Relaxed structures: Zn0.5625Cd0.4375Se/Zn0.4375Cd0.1875Mg0.375Se on Zn0.625Cd0.375Se(001)

Each layer is strained to the substrate's lattice, and an alloy is one quasirandom cell.

Bulk Zn0.4375Cd0.1875Mg0.375Se, strained in its (001) plane (3 Cd, 6 Mg, 16 Se and 7 Zn atoms), relaxed in r2SCAN+rVV10:
32
Lattice="8.235 0 0 0 8.235 0 0 0 11.7211" pbc="T T T"
Zn 4.093 4.196 0.735
Zn 0.012 8.169 0.731
Zn 4.096 8.2 0.731
Mg 0.002 4.174 0.753
Se 2.057 8.132 2.106
Se 6.17 8.118 2.082
Se 2.121 4.233 2.174
Se 6.096 4.243 2.155
Cd 2.083 2.041 3.619
Cd 6.132 2.037 3.6
Zn 2.085 6.206 3.627
Zn 6.146 6.207 3.62
Se 4.121 6.236 5.046
Se 8.229 6.173 4.964
Se 8.226 2.073 5.194
Se 4.109 1.995 5.281
Mg 4.119 4.174 6.611
Mg 8.232 4.182 6.6
Mg 0 8.178 6.557
Zn 4.126 8.163 6.586
Se 2.121 8.119 8.016
Se 6.124 8.199 8.018
Se 6.179 4.104 8.107
Se 2.056 4.235 8.105
Cd 2.088 2.028 9.563
Mg 6.173 2.003 9.57
Zn 2.09 6.208 9.551
Mg 6.174 6.178 9.566
Se 0.074 6.234 10.957
Se 4.061 6.194 11.015
Se 8.195 1.994 11.124
Se 4.171 2.074 11.176

A superlattice of the two layers (16 Cd, 7 Mg, 48 Se and 25 Zn atoms), relaxed in r2SCAN:
96
Lattice="8.235 0 0 0 8.235 0 0 0 35.2213" pbc="T T T"
Zn 0.018 8.212 0.625
Zn 4.095 8.21 0.639
Zn 0.024 4.151 0.68
Cd 4.091 4.173 0.687
Se 6.175 8.202 1.944
Se 2.054 0.057 2.031
Se 6.287 4.155 2.126
Se 1.949 4.032 2.215
Zn 2.033 1.976 3.579
Cd 6.182 1.996 3.625
Cd 2.04 6.229 3.671
Cd 6.192 6.251 3.698
Se 0.121 1.919 5.121
Se 3.983 1.942 5.096
Se 0.005 6.275 5.321
Se 4.108 6.281 5.292
Zn 0.034 0.041 6.698
Zn 4.069 0.053 6.688
Cd 0.049 4.035 6.688
Cd 4.064 4.05 6.684
Se 6.179 0.127 8.005
Se 2.041 0.01 8.134
Se 6.175 4 8.243
Se 2.056 4.12 8.377
Zn 2.035 1.993 9.608
Zn 6.202 1.987 9.604
Zn 2.033 6.254 9.615
Cd 6.206 6.252 9.603
Se 4.117 1.92 10.911
Se 0.004 2.02 11.011
Se 4.003 6.299 11.051
Se 0.119 6.189 11.151
Zn 0.043 4.057 12.426
Cd 4.068 4.06 12.429
Zn 0.038 0.035 12.475
Zn 4.079 0.043 12.465
Se 6.168 0.032 13.755
Se 6.285 4.086 13.835
Se 2.068 0.146 13.895
Se 1.945 3.967 13.982
Cd 2.047 6.201 15.359
Cd 6.184 6.205 15.367
Zn 2.043 2.026 15.491
Cd 6.173 2.029 15.473
Se 0.097 1.985 16.992
Se 4.009 2.064 16.998
Se 4.114 6.162 16.985
Se 8.233 6.228 16.99
Zn 4.095 8.209 18.341
Mg 0.01 4.123 18.395
Zn 4.091 4.139 18.377
Zn 0.021 8.209 18.394
Se 6.161 8.162 19.708
Se 2.121 4.22 19.823
Se 6.1 4.197 19.784
Se 2.073 8.137 19.75
Zn 6.148 6.207 21.204
Cd 2.093 2.036 21.278
Cd 6.14 2.033 21.286
Zn 2.087 6.206 21.255
Se 8.22 6.186 22.581
Se 4.135 6.242 22.661
Se 4.11 2.005 22.942
Se 0.006 2.072 22.857
Mg 4.127 4.198 24.232
Mg 8.231 4.204 24.214
Mg 0.001 8.172 24.201
Zn 4.132 8.159 24.215
Se 2.127 8.119 25.645
Se 6.124 8.22 25.649
Se 6.18 4.128 25.724
Se 2.061 4.243 25.717
Cd 2.09 2.038 27.186
Mg 6.142 2.033 27.185
Zn 2.092 6.207 27.177
Mg 6.149 6.2 27.179
Se 0.06 6.232 28.549
Se 8.178 1.999 28.721
Se 4.061 6.193 28.651
Se 4.168 2.077 28.821
Zn 0.009 8.167 30.042
Mg 0.007 4.177 30.061
Zn 4.103 4.2 30.109
Zn 4.104 8.194 30.099
Se 2.032 8.127 31.436
Se 6.2 8.099 31.43
Se 2.098 4.246 31.51
Se 6.132 4.269 31.503
Cd 2.037 2.046 32.937
Cd 6.2 2.045 32.902
Zn 2.038 6.21 32.977
Zn 6.198 6.209 33.012
Se 4.099 6.291 34.333
Se 0.021 6.171 34.427
Se 4.126 1.971 34.49
Se 8.229 2.081 34.577
